Relaxed structures: In0.1875Al0.5Ga0.3125N/GaN on In0.1875Al0.8125N(0001)

Each layer is strained to the substrate's lattice, and an alloy is one quasirandom cell.

Bulk In0.1875Al0.5Ga0.3125N, strained in its (0001) plane (8 Al, 5 Ga, 3 In and 16 N atoms), relaxed in r2SCAN+rVV10:
32
Lattice="6.368 0 0 -3.184 5.5149 0 0 0 10.4296" pbc="T T T"
N 1.6 0.924 0.677
N -0.007 3.661 0.743
N 3.189 3.651 0.724
N 4.764 0.923 0.884
Al 0.015 1.817 1.325
Al -1.608 4.604 1.272
Al 1.608 4.584 1.33
Al 3.168 1.836 1.361
N -1.718 4.642 3.139
N -0.008 1.713 3.185
N 1.713 4.653 3.226
N 3.201 1.855 3.264
Al 4.793 0.927 3.833
Al 3.205 3.686 3.842
Ga 1.582 0.902 3.897
In -0.025 3.676 3.894
N 4.825 1.05 5.745
N 3.332 3.663 5.731
N 1.557 0.888 5.881
N -0.125 3.618 5.999
Ga 3.192 1.86 6.424
Al 0.003 1.839 6.493
Al -1.605 4.59 6.529
In 1.631 4.606 6.525
N 0.082 1.879 8.384
N 3.084 1.904 8.382
N -1.611 4.592 8.461
N 1.589 4.494 8.626
Ga 1.588 0.93 9.113
In 4.758 0.964 9.203
Ga -0.021 3.652 9.167
Ga 3.189 3.655 9.185

A superlattice of the two layers (14 Al, 30 Ga, 4 In and 48 N atoms), relaxed in r2SCAN:
96
Lattice="6.368 0 0 -3.184 5.5149 0 0 0 31.1812" pbc="T T T"
N 1.603 0.935 0.702
N 4.769 0.929 0.71
N 0.007 3.688 0.746
N 3.181 3.678 0.709
Al 0.003 1.826 1.27
Al 3.185 1.847 1.302
Al -1.608 4.618 1.263
Al 1.613 4.618 1.3
N -0.029 1.719 3.137
N -1.719 4.648 3.125
N 3.212 1.864 3.217
N 1.713 4.678 3.196
Ga 1.577 0.917 3.848
Al 4.788 0.941 3.822
Al 3.202 3.695 3.809
In -0.02 3.681 3.858
N 4.82 1.056 5.73
N 3.323 3.667 5.704
N 1.551 0.898 5.845
N -0.128 3.623 5.968
Ga 3.183 1.866 6.404
Al 0 1.846 6.471
Al -1.61 4.597 6.496
In 1.625 4.61 6.507
N 0.079 1.881 8.366
N 3.078 1.904 8.366
N -1.616 4.595 8.436
N 1.584 4.496 8.612
Ga 1.583 0.929 9.102
Ga -0.029 3.654 9.149
In 4.755 0.968 9.187
Ga 3.186 3.657 9.168
N 1.595 0.917 11.109
N 3.187 3.646 11.14
N -0.014 3.655 11.163
N 4.761 0.918 11.299
Al -1.613 4.593 11.708
Al 1.605 4.577 11.739
Al 0.007 1.812 11.754
Al 3.169 1.833 11.783
N -0.021 1.705 13.621
N -1.723 4.62 13.589
N 1.712 4.64 13.627
N 3.208 1.85 13.693
Ga 1.584 0.898 14.308
Al 4.787 0.896 14.264
In -0.007 3.67 14.331
Al 3.181 3.677 14.286
N 4.781 0.903 16.195
N 3.189 3.669 16.206
N 1.592 0.902 16.272
N 0 3.664 16.443
Ga -0.007 1.8 16.943
Ga 3.197 1.829 16.884
Ga 1.618 4.598 16.933
Ga -1.614 4.588 16.952
N 0 1.815 18.898
N 3.191 1.83 18.861
N -1.602 4.59 18.903
N 1.608 4.593 18.891
Ga 1.6 0.913 19.532
Ga 4.775 0.911 19.538
Ga 0.004 3.667 19.509
Ga 3.185 3.662 19.538
N 1.599 0.916 21.491
N 4.776 0.915 21.494
N 0.004 3.671 21.478
N 3.187 3.668 21.495
Ga 0.004 1.836 22.128
Ga 3.187 1.833 22.139
Ga -1.586 4.59 22.127
Ga 1.593 4.589 22.13
N 0.003 1.838 24.088
N 3.187 1.838 24.096
N -1.588 4.595 24.088
N 1.594 4.595 24.09
Ga 1.594 0.918 24.732
Ga 4.781 0.919 24.731
Ga 0.003 3.676 24.732
Ga 3.187 3.678 24.731
N 1.593 0.922 26.692
N 4.78 0.922 26.69
N 0.002 3.68 26.691
N 3.187 3.682 26.69
Ga 0.002 1.843 27.334
Ga 3.187 1.842 27.324
Ga -1.588 4.599 27.335
Ga 1.594 4.6 27.331
N 0.001 1.848 29.295
N 3.188 1.846 29.278
N -1.588 4.6 29.296
N 1.593 4.602 29.29
Ga 1.6 0.93 29.926
Ga 4.773 0.926 29.931
Ga 0.006 3.685 29.947
Ga 3.183 3.679 29.93

A superlattice of the two layers (12 Al, 31 Ga, 5 In and 48 N atoms), relaxed in r2SCAN:
96
Lattice="6.368 0 0 -3.184 5.5149 0 0 0 31.1812" pbc="T T T"
N -0.027 1.717 0.596
N -1.72 4.648 0.583
N 3.214 1.864 0.684
N 1.717 4.68 0.662
Ga 1.579 0.917 1.295
Al 4.789 0.941 1.271
In -0.018 3.682 1.297
Al 3.203 3.694 1.258
N 3.329 3.668 3.145
N 4.824 1.06 3.171
N 1.554 0.898 3.285
N -0.125 3.624 3.406
Ga 3.187 1.867 3.839
Al 0.004 1.848 3.907
Al -1.605 4.597 3.933
In 1.629 4.611 3.937
N 0.084 1.884 5.795
N 3.083 1.906 5.794
N -1.611 4.595 5.865
N 1.589 4.497 6.037
Ga 1.588 0.93 6.521
In 4.76 0.968 6.608
Ga -0.022 3.656 6.573
Ga 3.191 3.658 6.593
N 1.602 0.92 8.511
N 3.193 3.649 8.559
N -0.005 3.659 8.578
N 4.767 0.92 8.717
Al -1.605 4.601 9.11
Al 0.019 1.814 9.154
Al 3.17 1.833 9.189
Al 1.611 4.581 9.16
N -0.002 1.707 11.009
N -1.713 4.636 10.977
N 3.203 1.849 11.087
N 1.718 4.645 11.052
Al 4.796 0.921 11.646
Ga 1.587 0.9 11.727
In -0.016 3.666 11.723
Al 3.207 3.675 11.669
N 4.829 1.043 13.545
N 3.331 3.645 13.558
N 1.562 0.888 13.713
N -0.113 3.602 13.829
Al -0.01 1.819 14.32
Ga 3.212 1.841 14.263
Al -1.602 4.581 14.331
In 1.638 4.613 14.341
N -0.013 1.81 16.226
N 3.187 1.831 16.245
N -1.615 4.586 16.232
N 1.59 4.587 16.448
Ga 1.585 0.908 16.889
Ga -0.033 3.649 16.915
Ga 4.771 0.93 16.953
Ga 3.197 3.654 16.953
N 1.588 0.913 18.855
N 4.77 0.926 18.895
N -0.018 3.661 18.872
N 3.19 3.662 18.896
Ga 0.001 1.832 19.519
Ga 3.174 1.829 19.526
Ga -1.594 4.593 19.517
Ga 1.583 4.587 19.492
N 0.001 1.835 21.468
N 3.178 1.834 21.474
N -1.594 4.597 21.467
N 1.587 4.592 21.451
Ga 1.588 0.916 22.11
Ga 4.775 0.914 22.096
Ga -0.001 3.676 22.098
Ga 3.179 3.678 22.096
N 4.778 0.921 24.048
N 0 3.68 24.05
N 3.184 3.682 24.048
N 1.59 0.921 24.059
Ga -0.001 1.843 24.69
Ga 3.186 1.842 24.68
Ga -1.591 4.597 24.691
Ga 1.591 4.599 24.687
N 0 1.848 26.644
N 3.188 1.846 26.627
N -1.588 4.599 26.645
N 1.592 4.602 26.639
Ga 1.6 0.93 27.266
Ga 4.773 0.926 27.272
Ga 0.006 3.685 27.291
Ga 3.183 3.679 27.272
N 1.606 0.937 29.211
N 4.77 0.93 29.22
N 3.182 3.677 29.219
N 0.01 3.689 29.257
Ga 0.005 1.827 29.848
Ga -1.605 4.619 29.84
Ga 3.187 1.847 29.885
Ga 1.614 4.618 29.88
